Relaxed structures: P63/mmc WSe2(0001) on P4mm BaTiO3(100)

9 cells of WSe2(0001) on 5 of BaTiO3(100), with [1-100] along [011]; the film is strained by −0.7% and −4.7% in the plane and +1.9% along its normal. The learned potential PET-MAD placed the film on the substrate, for up to three pairs of terminations. DFT then relaxed up to 6 Å on each side of the interface, with the rest of the substrate held and the rest of the film rigid, and the same atoms of each slab alone.

The interface (25 Ba, 75 O, 72 Se, 25 Ti and 36 W atoms), relaxed in r2SCAN+rVV10:
233
Lattice="3.9762 4.0379 0 -11.9285 8.0758 0 0 0 60.48" pbc="T T F"
O 0.096 1.929 7.918
O -1.941 3.887 7.94
O 2.035 3.887 7.94
O -7.856 5.967 7.918
O -3.88 5.967 7.918
O 0.096 5.967 7.918
O -9.893 7.925 7.94
O -5.917 7.925 7.94
O -1.941 7.925 7.94
O -7.856 10.005 7.918
Ti -2.064 2.096 8.05
Ti 1.912 2.096 8.05
Ti -6.04 6.134 8.05
Ti -2.064 6.134 8.05
Ti -6.04 10.172 8.05
O -1.965 1.966 9.931
Ba -3.995 4.047 9.851
Ba -0.019 4.047 9.851
Ba 3.957 4.047 9.851
O -5.942 6.004 9.931
O -1.965 6.004 9.931
Ba -7.971 8.085 9.851
Ba -3.995 8.085 9.851
O -9.918 10.042 9.931
O -5.942 10.042 9.931
O 0.048 1.962 11.918
Ti -2.057 2.101 11.936
Ti 1.919 2.101 11.936
O -1.969 3.935 11.921
O 2.007 3.935 11.921
O -7.904 6 11.918
O -3.928 6 11.918
O 0.048 6 11.918
Ti -6.033 6.139 11.936
Ti -2.057 6.139 11.936
O -9.921 7.973 11.921
O -5.945 7.973 11.921
O -1.969 7.973 11.921
O -7.904 10.038 11.918
Ti -6.033 10.177 11.936
Ba 0 0.013 13.904
O -1.988 1.974 13.904
Ba -3.976 4.051 13.904
Ba 0 4.051 13.904
O -5.964 6.012 13.904
O -1.988 6.012 13.904
Ba -7.952 8.088 13.904
Ba -3.976 8.088 13.904
O -9.94 10.05 13.904
O -5.964 10.05 13.904
O 0 1.974 15.892
Ti -1.988 2.087 15.892
Ti 1.988 2.087 15.892
O -1.988 3.953 15.892
O 1.988 3.953 15.892
O -7.952 6.012 15.892
O -3.976 6.012 15.892
O 0 6.012 15.892
Ti -5.964 6.125 15.892
Ti -1.988 6.125 15.892
O -9.94 7.991 15.892
O -5.964 7.991 15.892
O -1.988 7.991 15.892
O -7.952 10.05 15.892
Ti -5.964 10.163 15.892
Ba 0 0.013 17.88
O -1.988 1.974 17.88
Ba -3.976 4.051 17.88
Ba 0 4.051 17.88
O -5.964 6.012 17.88
O -1.988 6.012 17.88
Ba -7.952 8.088 17.88
Ba -3.976 8.088 17.88
O -9.94 10.05 17.88
O -5.964 10.05 17.88
O 0 1.974 19.868
Ti -1.988 2.087 19.868
Ti 1.988 2.087 19.868
O -1.988 3.953 19.868
O 1.988 3.953 19.868
O -7.952 6.012 19.868
O -3.976 6.012 19.868
O 0 6.012 19.868
Ti -5.964 6.125 19.868
Ti -1.988 6.125 19.868
O -9.94 7.991 19.868
O -5.964 7.991 19.868
O -1.988 7.991 19.868
O -7.952 10.05 19.868
Ti -5.964 10.163 19.868
Ba 0 0.011 21.833
O -1.988 1.975 21.836
Ba -3.976 4.049 21.833
Ba 0 4.049 21.833
O -5.965 6.013 21.836
O -1.99 6.011 21.836
Ba -7.952 8.087 21.834
Ba -3.976 8.088 21.833
O -9.941 10.05 21.836
O -5.965 10.05 21.836
O 0.001 1.982 23.863
Ti -1.988 2.075 23.89
Ti 1.987 2.074 23.89
O -1.988 3.973 23.871
O 1.989 3.973 23.866
O -7.952 6.02 23.861
O -3.976 6.021 23.864
O 0.001 6.021 23.859
Ti -5.963 6.113 23.891
Ti -1.989 6.111 23.89
O -9.939 8.011 23.87
O -5.965 8.01 23.87
O -1.987 8.01 23.866
O -7.952 10.059 23.862
Ti -5.964 10.15 23.891
Ba -0.005 0.013 25.738
Ba -3.983 4.047 25.741
Ba 0.003 4.06 25.736
Ba -7.956 8.092 25.739
Ba -3.973 8.095 25.736
O -1.989 1.969 25.778
O -5.964 6.009 25.779
O -1.98 6.016 25.779
O -5.961 10.049 25.78
O -9.936 10.054 25.779
Se -0.833 2.884 29.017
Se 2.257 3.792 29.012
Se -6.13 4.241 29.013
Se -3.033 5.141 29.019
Se 0.058 6.031 29.01
Se -8.338 6.473 29.013
Se -5.256 7.377 29.017
Se -10.544 8.727 29.018
Se -7.452 9.626 29.015
W -2.141 1.552 30.716
W 0.953 2.449 30.716
W -4.349 3.793 30.715
W -1.254 4.692 30.715
W -6.558 6.037 30.716
W -3.467 6.937 30.715
W -8.764 8.279 30.715
W -5.675 9.18 30.716
W -7.886 11.423 30.715
Se -0.829 2.892 32.416
Se 2.262 3.79 32.416
Se -6.13 4.237 32.415
Se -3.039 5.135 32.413
Se 0.053 6.033 32.416
Se -8.34 6.481 32.417
Se -5.248 7.379 32.417
Se -10.548 8.723 32.413
Se -7.458 9.623 32.415
Se -2.076 1.533 35.615
Se 1.017 2.43 35.615
Se -4.285 3.776 35.615
Se -1.192 4.674 35.615
Se -6.494 6.019 35.615
Se -3.401 6.917 35.615
Se -8.703 8.263 35.615
Se -5.61 9.16 35.615
Se -7.819 11.403 35.615
W -0.764 2.873 37.315
W 2.328 3.77 37.315
W -6.066 4.219 37.315
W -2.973 5.116 37.315
W 0.119 6.014 37.315
W -8.275 6.462 37.315
W -5.182 7.36 37.315
W -10.484 8.706 37.315
W -7.391 9.603 37.315
Se -2.077 1.532 39.015
Se 1.016 2.429 39.015
Se -4.286 3.776 39.015
Se -1.193 4.673 39.015
Se -6.495 6.019 39.015
Se -3.402 6.916 39.015
Se -8.704 8.262 39.015
Se -5.611 9.159 39.015
Se -7.82 11.403 39.015
Se -0.766 2.883 42.309
Se 2.326 3.781 42.309
Se -6.068 4.229 42.309
Se -2.975 5.127 42.309
Se 0.118 6.024 42.309
Se -8.277 6.473 42.309
Se -5.184 7.37 42.309
Se -10.486 8.716 42.309
Se -7.393 9.613 42.309
W -2.077 1.542 44.008
W 1.015 2.44 44.008
W -4.286 3.786 44.008
W -1.194 4.683 44.008
W -6.495 6.029 44.008
W -3.403 6.926 44.008
W -8.704 8.272 44.008
W -5.612 9.169 44.008
W -7.82 11.413 44.008
Se -0.766 2.884 45.706
Se 2.326 3.781 45.706
Se -6.068 4.229 45.706
Se -2.975 5.127 45.706
Se 0.117 6.024 45.706
Se -8.277 6.473 45.706
Se -5.184 7.37 45.706
Se -10.486 8.716 45.706
Se -7.393 9.613 45.706
Se -2.096 1.538 49.046
Se 0.996 2.435 49.046
Se -4.306 3.781 49.046
Se -1.213 4.679 49.046
Se -6.514 6.024 49.046
Se -3.422 6.922 49.046
Se -8.723 8.268 49.046
Se -5.631 9.165 49.046
Se -7.84 11.408 49.046
W -0.786 2.877 50.741
W 2.306 3.774 50.741
W -6.088 4.223 50.741
W -2.995 5.12 50.741
W 0.097 6.017 50.741
W -8.297 6.466 50.741
W -5.204 7.363 50.741
W -10.506 8.709 50.741
W -7.413 9.607 50.741
Se -2.102 1.536 52.442
Se 0.991 2.434 52.442
Se -4.311 3.78 52.442
Se -1.218 4.677 52.442
Se -6.52 6.023 52.442
Se -3.427 6.92 52.442
Se -8.729 8.266 52.442
Se -5.636 9.164 52.442
Se -7.845 11.407 52.442

The strained slab of P63/mmc WSe2(0001) alone (72 Se and 36 W atoms), relaxed in r2SCAN+rVV10:
108
Lattice="3.9762 4.0379 0 -11.9285 8.0758 0 0 0 38.4" pbc="T T F"
Se -0.816 2.904 7.439
Se 2.277 3.802 7.439
Se -6.117 4.251 7.439
Se -3.025 5.147 7.439
Se 0.068 6.045 7.439
Se -8.326 6.494 7.439
Se -5.234 7.391 7.439
Se -10.535 8.737 7.439
Se -7.443 9.634 7.439
W -2.127 1.564 9.136
W 0.966 2.461 9.136
W -4.336 3.807 9.137
W -1.243 4.704 9.136
W -6.545 6.05 9.137
W -3.452 6.947 9.136
W -8.754 8.293 9.137
W -5.661 9.191 9.136
W -7.87 11.434 9.136
Se -0.816 2.904 10.836
Se 2.277 3.802 10.836
Se -6.117 4.25 10.836
Se -3.024 5.148 10.836
Se 0.068 6.045 10.836
Se -8.326 6.493 10.836
Se -5.233 7.391 10.836
Se -10.535 8.737 10.836
Se -7.442 9.634 10.836
Se -2.151 1.569 14.154
Se 0.941 2.466 14.154
Se -4.36 3.812 14.154
Se -1.268 4.709 14.154
Se -6.569 6.055 14.154
Se -3.477 6.952 14.154
Se -8.778 8.298 14.154
Se -5.686 9.196 14.154
Se -7.894 11.439 14.154
W -0.84 2.909 15.854
W 2.253 3.806 15.854
W -6.141 4.255 15.854
W -3.049 5.152 15.854
W 0.044 6.049 15.854
W -8.35 6.498 15.854
W -5.258 7.395 15.854
W -10.559 8.741 15.854
W -7.467 9.638 15.854
Se -2.152 1.568 17.553
Se 0.941 2.465 17.553
Se -4.361 3.811 17.553
Se -1.268 4.708 17.553
Se -6.57 6.054 17.553
Se -3.477 6.952 17.553
Se -8.779 8.297 17.553
Se -5.686 9.195 17.553
Se -7.895 11.438 17.553
Se -0.841 2.919 20.848
Se 2.251 3.816 20.848
Se -6.143 4.265 20.848
Se -3.05 5.162 20.848
Se 0.042 6.059 20.848
Se -8.352 6.508 20.848
Se -5.259 7.405 20.848
Se -10.561 8.751 20.848
Se -7.468 9.649 20.848
W -2.152 1.578 22.546
W 0.94 2.475 22.546
W -4.361 3.821 22.546
W -1.269 4.718 22.546
W -6.57 6.064 22.546
W -3.478 6.962 22.546
W -8.779 8.308 22.546
W -5.687 9.205 22.546
W -7.896 11.448 22.546
Se -0.841 2.919 24.245
Se 2.251 3.816 24.245
Se -6.143 4.265 24.245
Se -3.05 5.162 24.245
Se 0.042 6.06 24.245
Se -8.352 6.508 24.245
Se -5.259 7.406 24.245
Se -10.561 8.752 24.245
Se -7.468 9.649 24.245
Se -2.172 1.573 27.585
Se 0.921 2.471 27.585
Se -4.381 3.817 27.585
Se -1.288 4.714 27.585
Se -6.59 6.06 27.585
Se -3.497 6.957 27.585
Se -8.799 8.303 27.585
Se -5.706 9.201 27.585
Se -7.915 11.444 27.585
W -0.862 2.912 29.28
W 2.231 3.81 29.28
W -6.163 4.258 29.28
W -3.071 5.156 29.28
W 0.022 6.053 29.28
W -8.372 6.502 29.28
W -5.279 7.399 29.28
W -10.581 8.745 29.28
W -7.488 9.642 29.28
Se -2.177 1.572 30.981
Se 0.916 2.469 30.981
Se -4.386 3.815 30.981
Se -1.293 4.713 30.981
Se -6.595 6.058 30.981
Se -3.502 6.956 30.981
Se -8.804 8.302 30.981
Se -5.711 9.199 30.981
Se -7.92 11.442 30.981

The interface (25 Ba, 75 O, 72 Se, 25 Ti and 36 W atoms), relaxed in r2SCAN+rVV10:
233
Lattice="3.9762 4.0379 0 -11.9285 8.0758 0 0 0 57.6" pbc="T T F"
Ba 0.01 0.02 6.721
O -1.995 1.968 6.676
Ba -3.966 4.058 6.721
Ba 0.01 4.058 6.721
O -5.971 6.006 6.676
O -1.995 6.006 6.676
Ba -7.943 8.096 6.721
Ba -3.966 8.096 6.721
O -9.947 10.044 6.676
O -5.971 10.044 6.676
O -0.008 1.98 8.586
Ti -1.972 2.074 8.569
Ti 2.004 2.074 8.569
O -1.99 3.969 8.579
O 1.986 3.969 8.579
O -7.961 6.018 8.586
O -3.985 6.017 8.586
O -0.009 6.017 8.586
Ti -5.949 6.112 8.569
Ti -1.972 6.112 8.569
O -9.942 8.007 8.579
O -5.966 8.007 8.579
O -1.99 8.007 8.579
O -7.961 10.056 8.586
Ti -5.949 10.15 8.569
Ba 0.004 0.014 10.626
O -1.99 1.972 10.616
Ba -3.973 4.052 10.626
Ba 0.004 4.052 10.626
O -5.966 6.01 10.616
O -1.99 6.01 10.616
Ba -7.949 8.089 10.626
Ba -3.973 8.089 10.626
O -9.943 10.048 10.616
O -5.966 10.048 10.616
O 0 1.974 12.586
Ti -1.988 2.087 12.586
Ti 1.988 2.087 12.586
O -1.988 3.953 12.586
O 1.988 3.953 12.586
O -7.952 6.012 12.586
O -3.976 6.012 12.586
O 0 6.012 12.586
Ti -5.964 6.125 12.586
Ti -1.988 6.125 12.586
O -9.94 7.991 12.586
O -5.964 7.991 12.586
O -1.988 7.991 12.586
O -7.952 10.05 12.586
Ti -5.964 10.163 12.586
Ba 0 0.013 14.574
O -1.988 1.974 14.574
Ba -3.976 4.051 14.574
Ba 0 4.051 14.574
O -5.964 6.012 14.574
O -1.988 6.012 14.574
Ba -7.952 8.088 14.574
Ba -3.976 8.088 14.574
O -9.94 10.05 14.574
O -5.964 10.05 14.574
O 0 1.974 16.562
Ti -1.988 2.087 16.562
Ti 1.988 2.087 16.562
O -1.988 3.953 16.562
O 1.988 3.953 16.562
O -7.952 6.012 16.562
O -3.976 6.012 16.562
O 0 6.012 16.562
Ti -5.964 6.125 16.562
Ti -1.988 6.125 16.562
O -9.94 7.991 16.562
O -5.964 7.991 16.562
O -1.988 7.991 16.562
O -7.952 10.05 16.562
Ti -5.964 10.163 16.562
Ba 0 0.013 18.551
O -1.988 1.974 18.551
Ba -3.976 4.051 18.551
Ba 0 4.051 18.551
O -5.964 6.012 18.551
O -1.988 6.012 18.551
Ba -7.952 8.088 18.551
Ba -3.976 8.088 18.551
O -9.94 10.05 18.551
O -5.964 10.05 18.551
O -0.046 1.963 20.539
Ti -1.925 2.098 20.523
Ti 2.05 2.1 20.524
O -2.007 3.938 20.535
O 1.969 3.937 20.536
O -8.001 6.002 20.537
O -4.019 6.002 20.535
O -0.047 6.001 20.536
Ti -5.901 6.138 20.527
Ti -1.926 6.136 20.513
O -9.96 7.973 20.535
O -5.984 7.978 20.533
O -2.006 7.973 20.535
O -7.996 10.039 20.536
Ti -5.903 10.173 20.512
O -2.02 1.96 22.527
O -5.99 6.001 22.517
O -2.017 5.996 22.532
O -9.966 10.035 22.527
O -5.997 10.033 22.533
Ba -3.958 4.038 22.601
Ba 0.008 4.045 22.602
Ba -11.91 8.075 22.6
Ba -7.943 8.081 22.603
Ba -3.962 8.081 22.589
Ti -1.908 2.079 24.417
Ti 2.049 2.106 24.417
Ti -5.893 6.13 24.415
Ti -1.928 6.146 24.403
Ti -5.883 10.156 24.403
O -0.078 1.931 24.498
O -2.039 3.87 24.521
O 1.945 3.903 24.489
O -8.031 5.97 24.5
O -4.064 5.966 24.509
O -0.106 5.968 24.529
O -9.986 7.911 24.511
O -6.01 7.927 24.5
O -2.03 7.944 24.482
O -8.058 9.998 24.534
Se -1.636 1.474 27.371
Se 1.486 2.343 27.371
Se -3.833 3.704 27.363
Se -0.741 4.595 27.373
Se -6.036 5.949 27.366
Se -2.936 6.826 27.374
Se -8.248 8.187 27.363
Se -5.174 9.096 27.373
Se -7.37 11.328 27.374
W 0.158 1.013 29.06
W -2.057 3.269 29.074
W 1.04 4.155 29.06
W -4.255 5.494 29.065
W -1.155 6.399 29.076
W -9.56 6.859 29.076
W -6.475 7.749 29.065
W -3.377 8.642 29.052
W -8.666 9.981 29.074
Se -1.625 1.457 30.759
Se 1.469 2.353 30.759
Se -3.832 3.706 30.777
Se -0.733 4.597 30.771
Se -6.044 5.941 30.754
Se -2.95 6.845 30.76
Se -8.245 8.187 30.778
Se -5.154 9.084 30.76
Se -7.368 11.335 30.771
Se 0.171 1.023 34.043
Se -2.038 3.267 34.043
Se 1.055 4.164 34.043
Se -4.247 5.51 34.043
Se -1.154 6.407 34.043
Se -9.548 6.856 34.043
Se -6.456 7.753 34.043
Se -3.363 8.651 34.043
Se -8.665 9.996 34.043
W -1.61 1.466 35.743
W 1.483 2.363 35.743
W -3.819 3.709 35.743
W -0.726 4.607 35.743
W -6.028 5.953 35.743
W -2.935 6.85 35.743
W -8.237 8.196 35.743
W -5.144 9.093 35.743
W -7.353 11.337 35.743
Se 0.171 1.023 37.443
Se -2.038 3.266 37.443
Se 1.054 4.163 37.443
Se -4.247 5.509 37.443
Se -1.155 6.406 37.443
Se -9.549 6.855 37.443
Se -6.456 7.753 37.443
Se -3.364 8.65 37.443
Se -8.665 9.996 37.443
Se -1.611 1.476 40.737
Se 1.481 2.374 40.737
Se -3.82 3.72 40.737
Se -0.728 4.617 40.737
Se -6.029 5.963 40.737
Se -2.937 6.86 40.737
Se -8.238 8.206 40.737
Se -5.146 9.104 40.737
Se -7.355 11.347 40.737
W 0.17 1.033 42.436
W -2.039 3.276 42.436
W 1.054 4.173 42.436
W -4.248 5.519 42.436
W -1.155 6.417 42.436
W -9.549 6.865 42.436
W -6.457 7.763 42.436
W -3.364 8.66 42.436
W -8.666 10.006 42.436
Se -1.611 1.477 44.134
Se 1.481 2.374 44.134
Se -3.82 3.72 44.134
Se -0.728 4.617 44.134
Se -6.029 5.963 44.134
Se -2.937 6.861 44.134
Se -8.239 8.207 44.134
Se -5.146 9.104 44.134
Se -7.355 11.347 44.134
Se 0.151 1.028 47.474
Se -2.058 3.272 47.474
Se 1.034 4.169 47.474
Se -4.267 5.515 47.474
Se -1.175 6.412 47.474
Se -9.569 6.861 47.474
Se -6.476 7.758 47.474
Se -3.384 8.656 47.474
Se -8.685 10.002 47.474
W -1.632 1.47 49.169
W 1.461 2.367 49.169
W -3.841 3.713 49.169
W -0.748 4.61 49.169
W -6.05 5.956 49.169
W -2.957 6.854 49.169
W -8.259 8.2 49.169
W -5.166 9.097 49.169
W -7.375 11.34 49.169
Se 0.146 1.027 50.87
Se -2.063 3.27 50.87
Se 1.029 4.167 50.87
Se -4.272 5.513 50.87
Se -1.18 6.411 50.87
Se -9.574 6.859 50.87
Se -6.481 7.757 50.87
Se -3.389 8.654 50.87
Se -8.69 10 50.87
